Relaxed structures: amorphous La50Ti31Ta19 oxide

A learned potential made each cell by melting and quenching, and DFT then relaxed it at 0 K.

A cell of the glass, with its volume free (La17O65Ta7Ti11), relaxed in r2SCAN+rVV10:
100
Lattice="11.199 0 0 0 11.199 0 0 0 11.199" pbc="T T T"
O 3.508 5.532 0.101
O 2.159 3.029 0.165
O 9.862 1.999 0.312
O 7.23 3.133 0.426
O 5.99 0.393 0.541
La 4.754 9.359 0.714
O 10.564 7.198 0.766
O 9.592 10.195 0.773
O 10.659 4.402 1
Ta 9.407 5.745 1.161
O 3.312 0.309 1.334
Ti 3.027 4.211 1.259
O 4.709 3.661 1.545
O 2.686 8.016 1.636
O 7.457 5.289 1.871
La 0.299 9.226 2.051
Ti 6.547 0.348 2.223
O 0.534 0.521 2.192
Ti 6.947 3.441 2.305
O 5.118 7.208 2.296
La 10.756 2.53 2.603
O 2.653 5.283 2.778
O 5.548 10.162 2.762
Ta 2.338 0.654 2.894
O 2.131 2.626 2.889
O 8.488 2.916 2.995
O 9.336 6.577 2.98
O 8.256 0.004 3.055
O 6.017 1.837 3.086
Ta 3.454 7.012 3.136
O 2.033 10.054 3.487
O 0.752 7.342 3.811
La 6.919 6.414 3.921
O 6.356 4.12 3.967
O 10.11 9.333 4.129
La 3.977 3.511 4.236
O 11.05 4.609 4.401
O 3.512 0.924 4.488
Ta 10.451 6.387 4.53
O 4.515 5.894 4.587
O 3.439 8.177 4.643
O 7.231 8.742 4.645
Ta 8.463 10.127 4.583
O 0.76 0.727 5.113
La 4.899 10.195 5.087
La 7.487 2.428 5.249
O 9.902 2.39 5.429
O 6.954 0.101 5.48
O 8.719 6.191 5.472
La 1.174 9.22 5.497
O 1.966 3.506 6.141
Ti 0.015 3.569 6.092
O 10.872 7.426 6.214
O 4.894 2.611 6.255
O 9.285 10.845 6.262
Ti 10.762 0.788 6.421
La 4.208 6.93 6.665
O 3.09 9.741 6.732
O 6.877 4.401 6.753
O 2.081 6.096 6.794
La 2.683 1.151 6.88
O 10.668 4.908 7.12
O 5.495 8.782 7.275
O 0.691 10.844 7.42
O 4.834 0.206 7.522
O 0.097 2.252 7.526
Ti 5.652 3.462 7.632
Ti 2.483 4.352 7.798
O 4.205 4.789 7.752
Ta 0.476 6.699 7.797
O 7.086 2.051 7.925
La 8.37 5.887 7.871
La 7.206 10.808 7.897
O 1.244 8.301 8.383
Ti 4.053 9.902 8.364
O 7.772 8.39 8.531
O 2.679 2.755 8.69
O 6.115 6.267 8.811
O 10.242 6.825 9.014
O 1.36 5.281 9.082
Ti 6.051 8.071 9.148
O 8.894 3.702 9.253
O 10.111 10.155 9.318
Ti 0.789 10.295 9.309
O 2.796 10.941 9.283
O 3.932 8.114 9.411
O 5.717 3.234 9.612
O 5.589 10.03 9.585
Ta 7.62 2.524 9.846
O 8.225 0.709 9.875
La 0.171 3.134 9.972
O 0.438 0.764 10.104
La 9.086 8.394 10.464
La 3.871 1.572 10.588
La 2.022 7.228 10.616
Ti 9.882 0.32 10.807
O 8.417 5.992 10.797
O 1.02 9.306 10.863
O 6.429 7.916 10.978
La 5.92 5.471 11.137

A cell of the glass, with its volume free (La18O64Ta6Ti11), relaxed in r2SCAN+rVV10:
99
Lattice="11.2137 0 0 0 11.2137 0 0 0 11.2137" pbc="T T T"
O 3.439 4.53 0.045
La 7.653 7.511 0.139
O 4.699 6.921 0.261
O 1.086 7.076 0.299
O 3.062 1.8 0.392
O 0.461 9.759 0.39
Ta 5.318 5.092 0.738
O 6.047 0.701 0.911
Ti 10.075 10.744 0.968
La 7.873 2.267 1.199
O 5.531 3.224 1.235
La 10.473 5.29 1.157
O 1.064 3.776 1.365
O 7.1 5.531 1.397
O 2.91 10.461 1.353
O 9.827 7.644 1.478
O 0.336 0.732 1.587
Ti 6.634 10.219 1.562
O 8.342 10.964 1.828
La 3.799 8.274 2.074
O 6.801 8.333 2.287
Ti 1.401 10.542 2.398
La 4.26 1.224 2.491
O 9.634 3.352 2.493
O 4.552 5.608 2.597
O 10.611 10.018 2.735
O 5.184 10.244 2.801
Ti 10.945 8.03 2.863
O 1.582 8.708 2.955
O 0.13 6.234 3.066
La 0.778 2.44 3.273
O 7.41 2.309 3.574
O 2.068 0.44 3.657
O 3.241 3.081 3.662
La 6.656 6.413 3.761
Ti 3.722 4.762 4.074
Ti 8.979 3.397 4.248
O 10.145 0.939 4.25
O 4.413 7.891 4.312
O 9.927 8.239 4.339
O 8.524 5.103 4.435
Ti 9.68 10.393 4.369
O 2.272 5.592 4.713
O 7.805 10.706 4.65
O 5.295 0.954 4.832
Ti 7.137 1.177 5.025
O 10.676 3.509 5.017
La 5.659 9.622 5.03
O 5.044 5.131 5.31
La 10.839 6.01 5.267
O 8.346 2.388 5.928
O 6.959 7.729 5.868
O 10.419 10.322 6.006
La 2.978 7.276 6.113
O 0.962 8.267 6.419
La 10.881 1.407 6.532
O 1.953 2.59 6.516
La 3.993 1.315 6.844
O 3.948 9.907 6.77
O 6.726 0.753 6.937
O 9.428 6.877 6.962
O 0.681 5.398 7.253
Ta 8.012 7.999 7.432
Ti 0.029 9.333 7.521
Ta 7.463 2.358 7.813
O 5.54 2.902 7.77
O 7.898 4.194 7.82
La 5.704 5.326 7.772
Ta 1.745 3.923 7.887
O 3.237 5.159 7.866
O 9.226 9.353 8.038
O 0.863 10.859 8.046
O 4.427 7.53 8.057
O 6.504 9.367 8.135
O 11.07 3.099 8.24
O 9.22 1.359 8.303
Ta 4.608 9.448 8.49
La 9.878 5.276 8.649
O 7.437 6.889 8.799
O 4.399 0.161 8.975
O 2.82 2.705 9.081
O 0.423 8.28 9.122
La 7.95 10.762 9.527
O 7.206 1.91 9.685
Ti 10.219 2.202 9.795
O 1.185 4.665 9.807
La 2.785 6.668 9.941
O 3.323 9.071 9.86
O 5.786 4.722 10.121
La 4.987 2.317 10.218
La 2.057 11.051 10.344
O 0.677 1.891 10.405
O 9.761 6.629 10.445
O 9.523 3.636 10.598
Ti 10.965 8.123 10.804
O 9.337 9.442 10.905
O 9.471 0.901 10.996
Ta 1.975 3.305 11.019
O 6.494 9.53 11.074

A cell of the glass, with its volume free (La17O65Ta7Ti11), relaxed in r2SCAN+rVV10:
100
Lattice="11.1893 0 0 0 11.1893 0 0 0 11.1893" pbc="T T T"
La 0.664 6.872 0.068
La 0.421 2.681 0.197
O 5.121 1.671 0.526
Ta 9.177 5.146 0.694
La 6.037 10.483 0.651
O 2.687 2.523 0.757
O 2.568 7.909 0.99
La 1.89 10.178 0.952
O 10.963 0.511 1.109
Ti 3.43 4.297 1.226
O 1.726 4.952 1.277
O 5.541 8.264 1.423
O 9.657 3.554 1.548
O 8.453 10.499 1.472
O 4.479 5.938 1.624
O 7.681 6.186 1.65
O 6.561 3.313 1.728
O 10.874 9.132 1.7
O 10.332 6.264 1.884
La 8.406 1.611 2.288
Ta 3.921 7.84 2.355
Ti 5.269 2.032 2.517
La 8.658 8.334 2.472
O 6.254 0.594 2.616
O 3.605 9.661 2.747
O 4.021 3.687 2.832
Ti 10.857 10.572 2.925
La 6.191 5.142 3.317
O 3.788 1.162 3.501
O 10.353 1.178 3.476
La 0.774 5.338 3.503
O 1.392 10.67 3.478
O 2.556 6.902 3.634
O 4.948 7.44 4.072
O 9.904 9.646 4.137
O 6.145 2.806 4.208
O 1.138 2.965 4.314
O 9.376 3.621 4.366
O 7.266 8.899 4.424
Ti 3.076 10.951 4.358
O 8.066 0.812 4.706
Ta 10.737 2.304 4.95
La 3.558 2.973 5.178
O 4.78 5.134 5.197
O 7.687 5.906 5.21
Ti 3.471 6.456 5.244
Ti 5.776 8.704 5.335
O 4.426 9.959 5.291
O 2.212 5.03 5.433
O 10.629 6.01 5.375
Ta 7.038 1.895 5.809
Ta 9.164 4.942 5.818
O 2.637 0.658 5.942
O 10.806 0.86 6.134
La 9.038 10.34 6.215
O 5.315 1.408 6.287
O 7.681 3.582 6.523
O 4.841 7.377 6.636
O 10.609 3.476 6.668
O 2.411 7.149 6.698
O 6.51 9.474 6.972
La 6.102 5.314 7.241
O 7.974 1.078 7.312
O 4.214 3.814 7.296
La 0.895 5.415 7.454
La 4.53 10.982 7.639
O 9.13 5.427 7.756
La 1.02 1.188 8.024
O 11.133 10.27 7.986
O 10.879 7.427 8.145
O 2.667 9.38 8.176
Ta 3.58 7.532 8.265
O 8.787 8.998 8.464
Ti 0.868 8.872 8.567
O 7.172 6.984 8.697
La 8.657 2.916 8.769
Ti 9.117 7.082 8.794
O 4.345 5.846 8.89
Ta 6.877 9.064 8.922
O 3.792 1.77 8.983
O 1.987 3.792 8.96
Ti 3.812 3.785 8.999
O 6.225 3.32 9.119
O 1.992 7.039 9.237
O 4.984 8.455 9.224
O 6.335 10.806 9.354
O 10.405 1.613 9.516
O 1.671 0.789 10.302
O 0.524 9.153 10.325
O 9.358 6.944 10.55
O 10.568 4.721 10.563
La 9.75 10.631 10.648
Ti 3.425 1.286 10.706
O 7.671 4.573 10.769
O 7.333 8.757 10.754
O 7.78 1.768 10.919
Ti 6.398 2.956 10.936
O 4.52 4.152 10.866
La 6.028 6.521 10.986
O 3.834 10.733 11.001

A cell of the glass, with its volume free (La18O64Ta6Ti11), relaxed in r2SCAN+rVV10:
99
Lattice="11.1331 0 0 0 11.1331 0 0 0 11.1331" pbc="T T T"
O 7.042 1.222 0.205
O 11.016 9.864 0.207
O 3.224 10.543 0.378
O 6.249 4.058 0.615
O 0.146 6.961 0.745
La 4.892 1.559 0.775
Ti 6.921 8.682 0.831
O 6.395 6.841 0.957
Ti 7.424 5.248 1.143
Ti 10.238 8.33 1.109
O 1.32 1.619 1.299
Ti 8.03 2.356 1.335
O 5.194 8.996 1.611
O 8.853 4.135 1.736
Ti 2.051 6.134 1.735
O 7.805 9.933 1.734
O 1.05 4.449 1.798
O 9.154 1.105 1.91
O 3.773 5.667 1.994
Ti 3.584 9.899 1.998
O 3.755 2.95 2.092
O 2.725 8.01 2.236
O 9.098 7.411 2.414
O 6.689 2.215 2.63
O 4.547 0.148 2.746
O 10.937 9.042 2.747
Ta 1.942 2.94 2.756
La 0.118 0.289 2.916
La 5.128 7.255 3.27
O 6.688 5.43 3.43
O 0.973 6.563 3.395
La 10.345 4.873 3.461
O 2.281 9.974 3.493
O 0.072 2.742 3.646
La 7.162 0.046 3.657
O 2.098 1.357 3.961
La 5.072 3.505 4.011
Ta 9.526 8.443 4.015
Ta 1.87 8.135 4.134
O 7.632 8.753 4.221
O 2.605 3.911 4.261
O 9.53 10.412 4.424
O 3.29 7.004 4.709
O 5.345 9.582 4.82
O 8.364 4.012 4.901
O 9.125 6.644 4.883
Ti 7.484 5.683 5.141
La 3.636 0.058 5.197
O 0.132 8.354 5.19
O 5.933 1.659 5.383
O 6.195 7.057 5.541
La 1.09 2.508 5.932
O 10.84 4.546 5.914
O 2.688 9.079 5.881
O 5.745 4.668 6.062
Ta 6.682 8.896 6.076
O 7.323 10.806 6.169
O 0.982 11.127 6.399
O 9.866 1.975 6.46
O 3.384 2.281 6.514
Ti 9.283 3.7 6.493
La 10.664 6.737 6.949
La 9.666 10.727 6.885
O 8.407 8.446 6.952
O 8.121 5.399 7.089
La 3.94 6.815 7.141
Ta 6.449 1.239 7.196
Ti 1.44 9.543 7.194
O 7.757 2.911 7.531
O 4.971 0.21 7.604
O 1.72 7.33 7.585
O 5.615 8.577 7.61
Ti 6.484 4.393 7.668
O 10.957 9.09 7.951
O 5.513 2.774 8.194
Ta 3.424 2.797 8.328
O 10.009 3.801 8.436
O 7.868 0.644 8.494
O 1.563 2.516 8.507
O 3.523 4.658 8.546
O 6.043 5.751 8.785
O 2.243 10.034 8.781
Ti 9.206 2.211 8.869
O 10.368 0.784 9.093
La 7.937 7.237 9.103
O 10.411 6.594 9.208
La 4.551 9.832 9.416
O 3.801 7.653 9.544
O 3.664 1.644 9.867
La 1.324 7.892 9.87
La 1.361 0.733 10.247
O 6.664 9.365 10.309
O 9.103 2.584 10.621
La 10.489 4.763 10.639
O 8.336 5.563 10.723
La 4.462 5.686 10.695
La 8.763 10.879 10.741
O 2.195 5.949 11.023
O 8.767 8.361 11.048

A cell of the glass, with its volume free (La17O63Ta7Ti10), relaxed in r2SCAN+rVV10:
97
Lattice="11.1198 0 0 0 11.1198 0 0 0 11.1198" pbc="T T T"
O 7.791 7.986 0.031
Ti 10.498 0.726 0.434
La 2.341 6.159 0.52
La 7.327 2.225 0.561
O 4.098 4.32 0.701
O 0.376 2.289 1.001
O 2.408 10.692 1.092
La 8.127 5.859 1.218
Ti 5.11 8.294 1.179
O 5.944 9.901 1.167
O 5.252 1.514 1.345
La 2.957 1.848 1.258
O 9.415 3.837 1.451
O 1.564 8.234 1.725
O 5.797 6.581 1.758
O 6.654 4.042 2.025
O 7.686 0.652 2.099
La 8.491 9.428 2.122
O 10.565 10.955 2.128
Ti 5.099 4.847 2.221
O 9.501 7.223 2.333
Ti 2.542 9.611 2.533
Ta 5.858 0.176 2.618
O 3.428 5.893 2.613
O 4.069 8.515 2.702
O 0.921 5.208 2.896
La 10.803 3.145 3.246
O 3.998 11.07 3.206
O 2.769 2.982 3.355
O 6.56 9.701 3.67
Ti 2.472 4.877 3.841
La 0.17 7.378 3.812
O 0.976 1.219 3.907
Ti 10.816 10.923 4.048
O 9.783 9.353 4.138
O 1.394 9.667 4.079
O 4.773 4.603 4.201
O 7.039 6.064 4.247
O 9.381 1.112 4.299
O 6.301 1.263 4.286
La 4.907 7.094 4.529
O 9.017 3.723 4.687
Ti 2.291 1.966 4.98
O 2.52 6.213 5.053
O 1.22 3.71 5.194
Ta 7.913 1.75 5.317
O 9.527 6.663 5.339
Ta 8.246 5.328 5.391
La 5.16 10.385 5.529
O 2.891 0.307 5.701
O 3.829 2.737 5.908
O 6.852 3.421 5.88
Ti 5.099 4.041 6.014
O 11.044 10.773 6.005
O 3.391 8.744 6.122
La 8.819 8.999 6.242
O 7.404 0.074 6.277
O 6.445 8.34 6.343
Ta 1.713 9.789 6.259
O 0.696 8.243 6.482
O 4.904 5.803 6.601
O 1.331 1.907 6.866
O 8.851 1.999 6.976
O 0.493 5.666 7.09
Ta 0.957 3.842 7.193
O 7.813 5.499 7.244
La 2.642 6.675 7.423
O 5.175 0.047 7.711
La 3.458 1.501 7.994
La 10.666 0.876 8.12
O 5.243 3.47 8.051
O 2.546 4.144 8.058
O 1.865 10.389 8.073
La 6.31 7.196 8.258
O 8.908 10.43 8.305
Ti 6.932 11.086 8.285
O 8.646 7.774 8.371
O 10.739 3.402 8.451
La 7.873 3.487 8.476
La 10.536 6.385 9.042
O 6.731 9.499 9.206
O 7.005 1.386 9.341
O 4.244 5.896 9.398
O 1.627 7.166 9.478
Ta 4.624 4.108 9.775
Ta 8.679 9.133 9.88
O 3.565 2.481 10.091
O 10.479 8.534 10.129
O 9.084 4.843 10.192
O 0.477 0.238 10.27
O 6.408 4.186 10.328
O 9.535 2.012 10.443
La 1.665 9.321 10.361
O 0.577 4.9 10.825
Ti 10.38 3.676 11.012
O 3.883 8.17 11.061
O 8.991 10.599 11.106

A cell of the glass, with its volume free (La17O65Ta7Ti11), relaxed in r2SCAN+rVV10:
100
Lattice="11.0687 0 0 0 11.0687 0 0 0 11.0687" pbc="T T T"
O 4.318 5.321 0.223
La 10.483 3.311 0.32
Ti 4.776 10.162 0.335
O 6.402 6.697 0.598
O 3.261 0.369 0.672
O 7.648 4.206 0.669
O 1.081 9.109 0.836
O 8.11 10.079 0.841
Ta 2.66 4.726 0.906
O 3.914 8.443 0.961
O 9.016 6.974 1.096
La 10.564 10.654 1.205
O 5.456 2.343 1.527
O 1.804 2.969 1.559
O 1.976 6.291 1.575
Ta 3.58 1.99 1.723
O 9.661 1.806 1.92
O 5.521 10.369 1.964
La 7.408 0.984 2.146
O 10.557 4.819 2.168
O 3.747 3.981 2.512
La 6.933 8.209 2.492
La 6.083 4.545 2.743
La 2.083 8.449 2.679
Ti 9.774 6.302 2.805
O 10.635 7.964 2.882
O 5.234 6.685 3.19
O 7.99 5.961 3.325
O 3.552 1.151 3.424
O 8.621 10.241 3.455
O 0.469 10.318 3.633
O 7.722 2.754 3.738
La 9.969 3.203 4.083
O 2.038 6.396 4.277
Ti 10.189 9.3 4.262
O 3.31 9.572 4.302
Ti 4.735 10.774 4.276
O 6.571 0.583 4.367
La 2.439 3.877 4.542
O 5.935 9.231 4.455
O 10.202 5.916 4.621
O 8.372 8.151 4.634
O 0.827 2.227 4.686
O 5.487 3.161 5.023
La 4.275 7.304 5.178
Ta 7.575 10.063 5.304
Ta 8.245 6.302 5.408
Ti 7.125 2.351 5.49
La 1.916 0.406 5.597
O 8.231 4.408 5.616
Ti 0.872 6.585 5.614
O 0.03 8.261 5.598
O 4.415 0.178 5.936
O 6.423 6.44 5.918
O 9.462 10.231 5.855
O 3.87 4.965 6.108
O 3.044 2.495 6.317
O 9.057 2.211 6.376
O 0.757 4.959 6.463
O 7.23 0.575 6.605
O 2.265 7.169 6.822
Ta 4.667 3.323 6.877
O 7.123 9.051 6.86
O 9 6.649 7.109
O 6.577 3.023 7.264
O 4.396 8.61 7.304
O 1.559 9.808 7.357
La 10.268 8.97 7.745
Ti 8.668 1.061 7.834
La 9.214 4.266 7.861
O 10.402 0.38 7.985
La 6.279 7.081 8.128
La 5.584 10.593 8.051
La 2.265 5.179 8.287
Ta 2.703 8.652 8.279
O 4.621 1.777 8.405
O 2.149 1.217 8.536
O 4.503 4.384 8.49
O 0.11 3.223 8.782
O 7.977 10.558 8.899
Ti 0.435 1.483 8.954
O 1.149 7.67 9.009
O 8.468 2.271 9.154
O 7.174 5.13 9.214
O 3.84 7.147 9.377
O 3.438 10.104 9.414
O 8.022 7.572 9.638
Ti 3.483 1.124 9.774
La 5.991 3.15 9.967
O 9.745 5.329 10.128
O 9.977 9.235 10.195
O 5.822 8.898 10.333
Ti 8.152 9.355 10.258
O 5.437 0.522 10.373
O 1.445 4.869 10.526
O 0.231 1.18 10.698
O 3.556 2.722 10.759
Ta 8.026 5.86 10.834
La 0.215 7.166 11.026
Ti 4.695 7.224 11.006
